Relaxed structures from a DFT study of a Si dangling bond (backed by one Ge, one O and one Si) near the interface of HfO2/SiO2 on Si0.5Ge0.5(001) strained to Si

They can include metastable forms and reference structures, such as a clean host or a free molecule. Learned potentials proposed many of the starting structures, and made any amorphous part.

A periodic cell (Ge80H7Hf66O260Si164, net moment 1 μB), relaxed in HSE06:
577
Lattice="10.8885 10.8885 0 -10.8885 10.8885 0 1.0953 -0.3708 38.3968" pbc="T T T"
O -8.04 13.615 0.02
O 2.849 13.615 0.021
O -2.568 8.103 0.071
Si -1.427 9.255 0.149
O -2.569 18.992 0.071
Si -1.427 20.143 0.15
Si 1.968 7.044 0.245
Si -6.858 9.429 0.239
Si 4.03 9.428 0.239
Si -6.86 14.73 0.172
Si 4.029 14.73 0.173
Si 1.968 17.933 0.245
Si 1.598 1.719 0.278
Si 1.598 12.607 0.279
Si -3.674 6.954 0.354
Si -3.415 12.679 0.445
Si 7.474 12.679 0.445
Si -3.674 17.843 0.355
Si -1.782 3.6 0.454
Si -1.782 14.489 0.455
Si 0.204 8.095 1.448
Si 0.204 18.983 1.448
Ge -5.288 8.214 1.535
Ge 5.6 8.214 1.535
Si -8.058 10.968 1.51
Si 2.83 10.967 1.51
Si 3.014 5.47 1.58
Si -2.422 10.912 1.577
Si 8.467 10.912 1.578
Si -5.249 13.625 1.558
Si 5.64 13.625 1.558
Si 3.014 16.359 1.58
Ge 0.067 2.784 1.677
Si -2.583 5.396 1.693
Ge 0.067 13.672 1.678
Si -2.584 16.284 1.694
Si -1.128 6.777 2.938
Ge -9.354 9.505 2.892
Ge 1.534 9.504 2.892
Si -6.641 12.257 2.918
Si 4.248 12.257 2.918
Si -1.128 17.666 2.938
Ge 1.541 4.183 2.984
Ge -6.582 6.83 3.026
Ge 4.306 6.83 3.025
Ge -3.882 9.586 2.953
Ge 7.006 9.586 2.953
Ge 1.541 15.072 2.985
Ge -1.145 1.307 3.109
Ge -3.969 4.081 3.073
Ge -1.146 12.195 3.109
Ge -3.97 14.969 3.073
Si -2.507 8.153 4.302
Si -7.98 13.62 4.313
Si 2.909 13.619 4.313
Si -2.507 19.042 4.303
Si -2.538 2.725 4.423
Si 0.159 5.479 4.414
Si -7.974 8.214 4.364
Si 2.914 8.213 4.364
Si -5.313 10.904 4.35
Si 5.576 10.903 4.351
Si -2.539 13.613 4.422
Si 0.158 16.368 4.414
Ge -5.267 5.479 4.498
Ge 5.62 5.478 4.498
Ge -10.638 10.829 4.454
Ge 0.25 10.828 4.454
Ge 1.605 1.396 5.811
Si -1.176 4.089 5.793
Ge 4.18 4.086 5.803
Ge 1.563 6.832 5.763
Ge -3.831 6.861 5.83
Ge 7.056 6.861 5.83
Si -6.624 9.545 5.777
Ge -1.219 9.494 5.793
Si 4.264 9.544 5.776
Ge 9.669 9.496 5.792
Ge -3.916 12.233 5.766
Ge 6.974 12.233 5.765
Ge 1.604 12.283 5.81
Si -1.179 14.976 5.792
Ge 4.182 14.974 5.803
Ge 1.563 17.722 5.762
Si 0.16 2.727 7.189
Si -2.5 5.437 7.206
Si 2.892 5.493 7.205
Si -5.281 8.193 7.191
Ge 0.18 8.155 7.217
Si 5.606 8.192 7.192
Si -7.941 10.898 7.201
Si -2.541 10.901 7.179
Si 2.947 10.895 7.201
Si 8.349 10.904 7.18
Ge -5.279 13.619 7.187
Si 0.158 13.613 7.187
Ge 5.613 13.62 7.186
Si -2.503 16.324 7.205
Si 2.892 16.381 7.201
Ge 0.18 19.046 7.217
Si -1.199 1.363 8.568
Ge -3.896 4.103 8.611
Ge 1.544 4.104 8.577
Si -6.622 6.813 8.578
Si 4.267 6.812 8.583
Ge -3.874 9.533 8.587
Ge 7.014 9.533 8.584
Ge -9.328 9.556 8.611
Ge 1.561 9.551 8.611
Si -1.2 12.248 8.567
Ge -6.629 12.269 8.637
Ge 4.261 12.268 8.633
Ge -3.901 14.991 8.611
Ge 1.543 14.992 8.571
Ge -1.198 17.689 8.647
Ge -1.197 6.802 8.652
Si 2.935 2.808 10.002
Si 5.584 5.453 9.997
Si -7.944 8.168 9.979
Si -2.539 8.194 10.04
Si 2.944 8.168 9.984
Si 8.35 8.193 10.033
Ge -5.215 10.912 10.037
Si 0.106 10.871 9.965
Ge 5.674 10.912 10.036
Si 10.996 10.879 9.967
Si -2.548 13.58 9.979
Si 8.345 13.583 9.985
Si 2.933 13.694 9.993
Si 5.587 16.343 9.99
Ge 0.188 5.435 10.065
Ge 0.188 16.323 10.059
Ge 1.538 1.375 11.247
Ge 1.54 12.254 11.234
Ge -1.265 4.073 11.423
Ge -3.925 6.803 11.389
Ge 6.965 6.805 11.386
Ge 1.587 6.851 11.437
Ge -6.591 9.513 11.408
Si -1.211 9.542 11.444
Ge 4.299 9.516 11.411
Si 9.679 9.542 11.434
Ge -1.268 14.958 11.412
Si 4.285 15.008 11.436
Ge 1.587 17.74 11.429
Si 4.285 4.12 11.452
Ge -3.857 12.274 11.506
Ge 7.032 12.274 11.504
Si -7.971 10.971 12.643
Si 2.918 10.974 12.644
Ge 0.157 2.648 12.727
Ge 0.156 13.524 12.702
Si -2.596 5.47 12.827
Si 2.97 5.515 12.839
Si 0.158 8.188 12.806
Si -2.597 16.356 12.818
Si 2.973 16.399 12.824
Si 0.157 19.079 12.797
Ge -5.221 8.172 12.908
Ge 5.671 8.172 12.908
Si -2.553 10.833 12.922
Si 8.337 10.826 12.912
Si -5.275 13.639 12.875
Si 5.605 13.64 12.864
Ge -9.281 9.605 14.034
Ge 1.609 9.607 14.035
Ge 1.548 14.963 14.012
Ge 1.552 4.091 14.055
Si -6.651 12.201 14.142
Si 4.235 12.208 14.144
Si -1.204 6.827 14.169
Si -1.204 17.712 14.154
Ge -1.142 12.173 14.255
Ge 9.743 12.16 14.254
Ge -3.934 15.013 14.31
Ge 6.94 15.01 14.301
Ge 4.207 6.891 14.382
Ge 4.204 17.775 14.378
Ge -3.863 9.517 14.476
Ge 7.031 9.516 14.474
Si -0.003 16.111 15.336
Si 2.643 2.5 15.377
Si -0.029 5.221 15.381
Si 2.635 13.401 15.372
Si 0.548 0.19 15.519
Si -2.23 2.95 15.473
Si -7.627 8.797 15.522
Si 3.267 8.804 15.522
Si -5.837 10.447 15.502
Si 5.057 10.453 15.498
Si 0.55 11.084 15.517
Si -2.194 13.868 15.486
Si -5.045 5.777 15.656
Si 5.846 5.778 15.659
Si -2.632 7.831 15.773
Si 8.261 7.828 15.772
O 1.561 1.402 15.919
O -1.126 4.09 15.904
O 1.563 12.297 15.916
O -1.086 15.002 15.932
O -3.827 6.771 16.085
O 7.063 6.774 16.087
H 0.742 16.757 16.436
O 3.121 3.272 16.724
O 3.093 14.187 16.718
O -2.726 13.111 16.828
O 8.134 13.09 16.823
O 0.336 10.282 16.929
H -5.593 10.927 16.892
H 5.302 10.931 16.889
O 0.333 21.163 16.93
O 2.517 8.701 17.003
O 2.508 19.575 17.002
O 5.137 5.417 17.074
O 5.137 16.304 17.073
O -1.931 8.065 17.248
O -1.929 18.952 17.247
Si 1.316 9.382 17.874
Si 1.31 20.259 17.877
Si 2.623 3.36 18.261
O -0.769 5.911 18.271
Si -3.008 13.617 18.336
Si 7.875 13.616 18.328
Si 2.611 14.262 18.262
O 6.487 14.442 18.258
O -4.389 14.453 18.256
O -0.823 16.799 18.329
O 1.103 3.969 18.356
O 1.093 14.87 18.374
Si 5.329 4.651 18.471
Si -1.048 7.493 18.494
O 0.376 8.252 18.54
Si 5.325 15.539 18.469
Si -1.066 18.388 18.511
O 0.369 19.129 18.543
O -1.636 3.486 18.768
O -1.632 14.36 18.805
Si -0.345 4.486 18.937
O -8.197 12.774 18.89
O 2.688 12.785 18.884
O 3.842 4.195 18.956
O -8.894 10.248 19.049
O 1.996 10.259 19.048
O 3.836 15.092 18.954
Si -0.354 15.377 18.965
O -3.404 12.394 19.287
O 7.502 12.399 19.295
O -4.942 5.578 19.64
O 5.944 5.582 19.642
O -1.824 7.719 19.931
Si -8.796 11.647 19.86
Si 2.094 11.658 19.858
O -1.845 18.645 19.94
O 0.591 1.271 20.223
O 0.593 12.169 20.228
O -4.194 10.08 20.298
O 6.692 10.085 20.3
O -0.146 4.716 20.512
O -0.135 15.603 20.537
Si -3.33 11.441 20.574
Si 7.561 11.441 20.579
O 9.154 11.147 20.774
O -1.735 11.156 20.764
Si -4.482 5.19 21.144
Si -4.482 16.083 21.146
O -7.928 11.491 21.204
O 2.965 11.5 21.201
Si -0.474 1.034 21.386
O -3.037 4.54 21.409
Si -0.477 11.928 21.385
O -3.038 15.43 21.409
Si -1.65 7.981 21.527
Si -1.661 18.882 21.539
Hf -4.858 8.802 21.624
Hf 6.027 8.806 21.625
O -4.486 6.663 21.841
O 6.405 6.668 21.843
O 5.307 15.05 21.779
O -5.58 15.053 21.782
O -0.489 8.943 21.912
O -0.494 19.833 21.927
O 3.283 5.771 22.001
O -3.788 12.101 21.965
O 7.101 12.103 21.968
O 3.285 16.66 22.001
Hf -1.139 4.471 22.138
Hf -1.145 15.361 22.149
O -0.83 2.419 22.225
O -6.704 8.241 22.208
O 4.184 8.241 22.21
O -0.833 13.309 22.23
O -2.995 8.556 22.343
O -1.534 6.575 22.386
O 7.885 8.568 22.359
O -1.546 17.469 22.385
O 2.878 3.162 22.512
Si 3.916 4.381 22.534
O 1.59 7.711 22.478
O 2.877 14.052 22.514
Si 3.916 15.27 22.533
O 1.591 18.602 22.479
O 0.174 0.282 22.667
Si 3.05 7.2 22.701
O 0.165 11.169 22.666
Si 3.051 18.089 22.7
O -5.436 10.263 22.906
O 5.445 10.268 22.906
Hf -7.724 11.936 23.116
Hf 3.165 11.937 23.116
Hf 0.724 9.242 23.447
O 0.418 4.812 23.469
O 0.416 15.705 23.476
Hf 0.728 20.13 23.453
Hf -3.275 6.642 23.647
O -8.265 9.968 23.611
O 2.618 9.969 23.608
Hf -3.279 17.536 23.654
Hf -4.28 11.747 23.855
Hf 6.608 11.746 23.857
O -5.966 12.838 23.905
O 4.922 12.839 23.906
O 1.607 1.829 24.05
O 1.606 12.717 24.048
O 3.868 4.616 24.186
O -4.387 5.021 24.155
O 3.868 15.505 24.186
O -4.388 15.912 24.156
Hf -0.427 1.552 24.281
O -2.004 4.874 24.266
Hf -0.428 12.44 24.281
O -2.457 12.884 24.333
O 8.433 12.882 24.332
O -2.005 15.766 24.272
O 3.38 7.224 24.373
O -4.973 7.621 24.372
O 5.912 7.622 24.377
O 3.383 18.113 24.372
Hf 1.87 3.84 24.504
Hf -6.412 9.203 24.452
Hf 4.472 9.204 24.452
Hf 1.869 14.728 24.504
O 0.602 7.838 24.982
O 0.604 18.726 24.986
Hf -0.435 6.041 25.053
O -2.13 7.449 25.106
O -0.223 10.619 25.062
O 10.667 10.62 25.063
Hf -0.434 16.93 25.059
O -2.128 18.34 25.111
O -4.642 10.167 25.225
O 6.246 10.166 25.224
Hf 5.073 5.932 25.321
Hf -3.361 14.509 25.344
Hf 7.53 14.507 25.342
Hf 5.075 16.821 25.319
O -7.15 11.234 25.392
O 3.738 11.233 25.39
O 0.142 3.077 25.587
O 0.143 13.965 25.587
O 1.404 5.495 25.779
O 1.406 16.383 25.784
O -4.285 12.577 25.859
O 6.604 12.576 25.858
Hf -6.321 13.089 26.038
Hf 4.568 13.09 26.038
O 2.742 3.014 26.219
O 2.742 13.902 26.218
Hf 2.183 7.327 26.335
O -5.275 14.908 26.261
O 5.616 14.908 26.26
Hf 2.187 18.215 26.337
O -7.15 8.786 26.351
O 3.736 8.785 26.351
O -4.16 6.278 26.657
O 6.729 6.277 26.658
O 3.782 6.039 26.836
O -2.252 9.774 26.848
O 8.637 9.775 26.85
O 3.786 16.927 26.835
O -1.071 6.005 26.929
O -1.072 16.893 26.935
Hf -2.556 7.588 27.107
Hf 8.331 7.589 27.111
Hf -0.333 10.435 27.115
Hf 10.557 10.435 27.116
Hf -4.035 10.651 27.085
Hf 6.854 10.651 27.085
O 1.486 0.78 27.183
O -2.872 3.762 27.237
O 1.309 9.128 27.198
Hf -7.84 10.479 27.237
Hf 3.048 10.48 27.236
O 1.485 11.669 27.183
O -2.873 14.651 27.239
O 1.31 20.016 27.199
O -0.929 1.463 27.37
O -0.93 12.352 27.369
Hf 0.966 2.718 27.487
Hf 0.966 13.607 27.487
O -6.166 11.792 27.674
O 4.722 11.791 27.673
O -4.353 8.829 27.889
O 6.536 8.829 27.889
Hf -4.347 4.924 28.224
Hf -4.348 15.813 28.226
O -0.884 7.94 28.346
O -0.884 18.829 28.349
O 1.968 6.907 28.392
O 1.972 17.797 28.393
O -0.472 3.921 28.527
O -3.598 12.035 28.511
O 7.291 12.035 28.511
O -0.472 14.809 28.529
O 2.272 3.792 28.645
O 2.272 14.68 28.645
Hf -1.986 13.393 28.707
Hf 8.903 13.393 28.707
Hf 3.406 5.477 28.817
O -5.949 14.573 28.794
O 4.94 14.572 28.792
Hf 3.408 16.364 28.817
O -2.832 6.18 28.871
O -2.834 17.069 28.874
Hf -0.901 5.865 29.072
Hf -0.902 16.752 29.075
O -5.64 6.401 29.172
O 5.246 6.402 29.172
O -8.088 9.724 29.199
O 2.8 9.724 29.198
O -0.237 10.334 29.196
O 10.653 10.334 29.196
Hf 0.86 8.516 29.303
Hf 0.862 19.404 29.304
Hf -5.262 12.777 29.531
Hf 5.627 12.777 29.531
O 0.953 1.874 29.684
Hf -5.088 8.338 29.718
Hf 5.8 8.338 29.718
O 0.953 12.762 29.683
O -3.56 14.36 29.737
O 7.328 14.36 29.736
O -5.452 10.489 29.975
O 5.435 10.489 29.974
O -7.127 12.402 30.224
O 3.762 12.402 30.223
O 0.205 6.942 30.437
O 0.207 17.829 30.438
Hf 2.388 2.976 30.527
Hf 2.388 13.864 30.527
O -1.59 12.764 30.594
O 9.299 12.764 30.594
O 2.926 5.112 30.701
O -3.478 8.217 30.703
O 7.409 8.218 30.703
O 2.928 15.999 30.701
Hf -7.247 10.372 30.847
Hf 3.64 10.371 30.847
Hf 0.035 11.378 30.908
Hf 10.924 11.378 30.909
O -1.315 4.65 31.082
O -1.315 15.54 31.083
O -6.444 8.486 31.22
O 4.444 8.486 31.22
O 0.932 9.361 31.21
O 0.931 20.249 31.211
O -5.004 13.389 31.573
O 5.884 13.39 31.572
Hf -2.928 14.132 31.727
Hf 7.96 14.132 31.726
O 1.978 0.849 31.925
O 1.978 11.738 31.925
O 1.097 3.69 31.986
O 1.097 14.58 31.985
Si -0.272 4.495 32.294
Si -3.142 8.41 32.268
Si 7.747 8.41 32.268
Si -0.272 15.384 32.294
O 3.542 3.392 32.386
O -3.78 4.924 32.419
O 3.541 14.28 32.386
O -3.78 15.812 32.419
O -1.684 7.847 32.525
Hf 0.305 7.867 32.471
O -1.684 18.736 32.524
Hf 0.305 18.755 32.471
O 2.431 7.218 32.586
O -3.389 9.953 32.647
O 7.5 9.954 32.648
O -0.977 10.988 32.602
O 9.911 10.988 32.602
O 2.432 18.106 32.586
Hf 2.549 5.191 32.782
Si -6.029 13.492 32.841
Si 4.86 13.492 32.841
Hf 2.549 16.08 32.782
O 0.386 5.813 32.939
O 0.386 16.701 32.94
O -7.64 9.844 33.021
O 3.248 9.844 33.021
O -3.042 12.596 32.957
O 7.846 12.596 32.956
O -4.346 7.592 33.084
O 6.542 7.592 33.084
O -6.607 12.012 33.205
O 4.282 12.012 33.205
O 4.767 5.957 33.271
Hf -6.796 7.957 33.285
Hf 4.092 7.957 33.286
Si -2.445 11.138 33.251
Si 8.444 11.138 33.251
Si -8.113 11.364 33.314
Si 2.775 11.365 33.314
O 4.767 16.845 33.27
O -1.074 3.578 33.4
Si -4.474 5.943 33.423
Si 6.414 5.943 33.424
O -1.074 14.466 33.401
O -5.436 14.202 34.182
O 5.453 14.202 34.182
O 0.323 8.712 34.266
O 0.323 19.6 34.266
O 1.949 0.778 34.629
O 1.95 11.667 34.629
O 2.475 5.211 34.741
O 2.476 16.099 34.741
O -3.67 5.846 34.838
O -3.67 16.735 34.838
O -2.593 10.956 34.873
O 8.295 10.956 34.873
Si -0.869 3.425 35.06
O 3.455 7.622 35.142
Si -0.869 14.313 35.061
O 3.456 18.51 35.142
O 0.652 2.87 35.417
O 0.652 13.759 35.418
O -1.22 4.904 35.591
O -1.595 7.454 35.584
O -2.065 13.388 35.586
O 8.824 13.388 35.586
O -1.22 15.792 35.591
O -1.594 18.342 35.584
O 3.512 2.523 35.663
Si -0.102 8.132 35.7
O 3.512 13.412 35.663
Si -5.753 13.674 35.708
Si 5.136 13.674 35.708
Si -0.102 19.02 35.7
Si 1.985 1.937 35.77
Si -2.367 6.048 35.797
Si 2.48 6.46 35.762
O -4.663 12.453 35.829
O 6.226 12.453 35.829
Si 1.985 12.826 35.771
Si -2.367 16.937 35.798
Si 2.481 17.348 35.762
Si -3.053 12.129 35.882
Si 7.836 12.129 35.882
O 0.975 6.984 36.053
O 0.976 17.872 36.053
O -0.05 9.2 36.954
O -5.424 14.66 36.966
O 5.464 14.66 36.967
O -0.05 20.088 36.954
O 1.905 1.223 37.22
O 2.897 5.889 37.226
O 1.905 12.111 37.221
O 2.897 16.778 37.227
O -2.976 5.955 37.297
O -2.976 16.843 37.298
H -5.169 9.611 37.39
H 5.72 9.61 37.39
O -2.739 11.673 37.387
O 8.15 11.673 37.387
H -0.226 3.651 37.515
H -0.226 14.54 37.516
O -6.884 7.941 38.227
O 4.004 7.941 38.227
